Relaxed structures: Al0.6875Ga0.3125As0.5P0.5/In0.3125Ga0.6875P on In0.5625Ga0.4375P(001)

Each layer is strained to the substrate's lattice, and an alloy is one quasirandom cell.

Bulk Al0.6875Ga0.3125As0.5P0.5, strained in its (001) plane (11 Al, 8 As, 5 Ga and 8 P atoms), relaxed in r2SCAN+rVV10:
32
Lattice="8.0441 0 0 0 8.0441 0 0 0 10.8534" pbc="T T T"
Al 0.05 4.028 0.628
Al 0.006 8.04 0.584
Al 4.016 7.991 0.63
Al 3.969 4.072 0.673
P 1.994 4.037 2.012
As 6.046 4.034 2.005
As 1.996 8.03 2.016
As 6.048 8.03 2.007
Al 2.005 2.059 3.349
Al 6.039 2.011 3.396
Al 1.958 5.985 3.39
Ga 6.088 6.031 3.435
As 0.016 2.025 4.779
As 4.006 2.025 4.768
P 0.017 6.015 4.775
As 4.01 6.02 4.764
Ga 0.049 7.989 6.112
Ga 4.021 4.027 6.193
Al 0.002 4.072 6.158
Ga 3.973 8.039 6.153
P 1.999 4.038 7.484
P 6.046 4.038 7.488
P 1.997 8.03 7.488
As 6.046 8.031 7.494
Al 1.966 2.015 8.775
Al 6.081 2.064 8.818
Ga 2.009 6.031 8.813
Al 6.033 5.983 8.861
P 0.015 2.026 10.15
As 4.01 2.023 10.153
P 0.014 6.02 10.15
P 4.006 6.018 10.151

Bulk In0.3125Ga0.6875P, strained in its (001) plane (11 Ga, 5 In and 16 P atoms), relaxed in r2SCAN+rVV10:
32
Lattice="8.0441 0 0 0 8.0441 0 0 0 10.9435" pbc="T T T"
In 0.006 4.057 0.686
Ga 4.023 4.066 0.684
In 0.008 8.004 0.683
In 4.018 8.014 0.681
P 2.107 4.022 2.138
P 5.938 4.136 2.076
P 2.014 0.004 2.227
P 6.034 7.936 2.166
Ga 2.031 2.027 3.511
In 6.018 2.034 3.495
Ga 2.029 6.019 3.495
Ga 6.016 6.015 3.495
P 4.035 6.03 4.817
P 8.031 6.014 4.792
P 0.093 2.021 4.894
P 3.931 2.011 4.921
Ga 0.001 4.049 6.153
Ga 4.02 4.053 6.155
Ga 0.001 8.008 6.155
Ga 4.019 8.01 6.158
P 2.011 4.125 7.417
P 2.023 7.939 7.443
P 6.016 0.001 7.494
P 6.031 4.02 7.469
In 2.03 2.026 8.821
Ga 6.012 2.03 8.822
Ga 2.026 6.015 8.803
Ga 6.017 6.015 8.804
P 4.007 5.943 10.146
P 0.011 6.03 10.058
P 7.943 2.009 10.172
P 4.118 2.113 10.263

A superlattice of the two layers (18 Al, 14 As, 21 Ga, 9 In and 34 P atoms), relaxed in r2SCAN:
96
Lattice="8.0441 0 0 0 8.0441 0 0 0 32.7004" pbc="T T T"
Al 0.033 8.026 0.628
Al 0.066 4.034 0.697
Al 3.959 4.046 0.732
Al 3.995 8.016 0.691
As 6.047 4.024 2.036
As 6.054 8.037 2.021
P 2 4.046 2.077
As 1.995 8.017 2.082
Al 6.044 2.006 3.421
Al 2.003 2.058 3.386
Al 1.964 5.983 3.444
Ga 6.083 6.032 3.447
As 0.014 2.025 4.8
As 4.012 2.023 4.786
P 0.006 6.014 4.79
As 4.019 6.019 4.791
Ga 0.045 7.988 6.117
Ga 4.026 4.025 6.207
Al 8.042 4.072 6.165
Ga 3.977 8.04 6.165
P 1.995 4.038 7.481
P 6.051 4.038 7.492
P 1.994 8.027 7.48
As 6.049 8.03 7.494
Al 1.961 2.011 8.757
Al 6.085 2.06 8.803
Ga 2.005 6.033 8.801
Al 6.038 5.986 8.85
P 0.015 2.017 10.129
As 4.01 2.02 10.111
P 0.014 6.028 10.138
P 4.007 6.02 10.117
Al 0.003 0 11.431
Al 0.049 4.023 11.435
Al 4.017 7.994 11.435
Al 3.968 4.068 11.468
P 1.998 4.03 12.795
As 6.04 4.032 12.787
As 2.018 8.04 12.829
As 6.023 8.034 12.834
Al 6.009 2.035 14.197
Al 2.03 2.074 14.152
Al 1.972 5.975 14.16
Ga 6.064 6.01 14.229
As 0.011 2.02 15.502
P 0.026 6.02 15.484
As 4.006 2.126 15.603
As 3.986 5.935 15.56
In 0.042 7.991 17.048
In 0.026 4.071 17.073
Ga 3.996 4.056 17.114
In 3.983 8.031 17.077
P 5.946 4.122 18.447
P 6.042 7.946 18.505
P 2.004 0 18.636
P 2.094 4.028 18.558
Ga 6.016 6.024 19.842
Ga 2.02 2.026 19.903
In 6.027 2.025 19.864
Ga 2.025 6.022 19.894
P 4.044 6.034 21.18
P 8.019 6.018 21.16
P 0.087 2.02 21.274
P 3.936 2.01 21.283
Ga 4.024 4.053 22.509
Ga 8.04 4.053 22.512
Ga 4.022 8.012 22.516
Ga 8.039 8.007 22.518
P 6.014 0.003 23.847
P 6.03 4.021 23.821
P 2.012 4.126 23.765
P 2.022 7.939 23.791
Ga 2.025 6.017 25.144
Ga 6.017 6.018 25.142
In 2.029 2.025 25.167
Ga 6.014 2.031 25.163
P 0.008 6.033 26.392
P 7.94 2.006 26.511
P 4.011 5.944 26.473
P 4.124 2.11 26.595
Ga 4.029 4.068 27.94
In 4.031 8.009 27.948
In 0.003 4.06 27.953
In 8.042 8.001 27.962
P 5.934 4.142 29.338
P 2.115 4.025 29.374
P 2.021 0.001 29.472
P 6.031 7.928 29.456
Ga 2.045 2.032 30.733
Ga 2.036 6.013 30.726
In 6.01 2.047 30.753
Ga 6.012 5.999 30.781
P 0.02 5.999 32.041
P 0.113 2.037 32.109
P 4.005 6.018 32.091
P 3.917 2.021 32.178
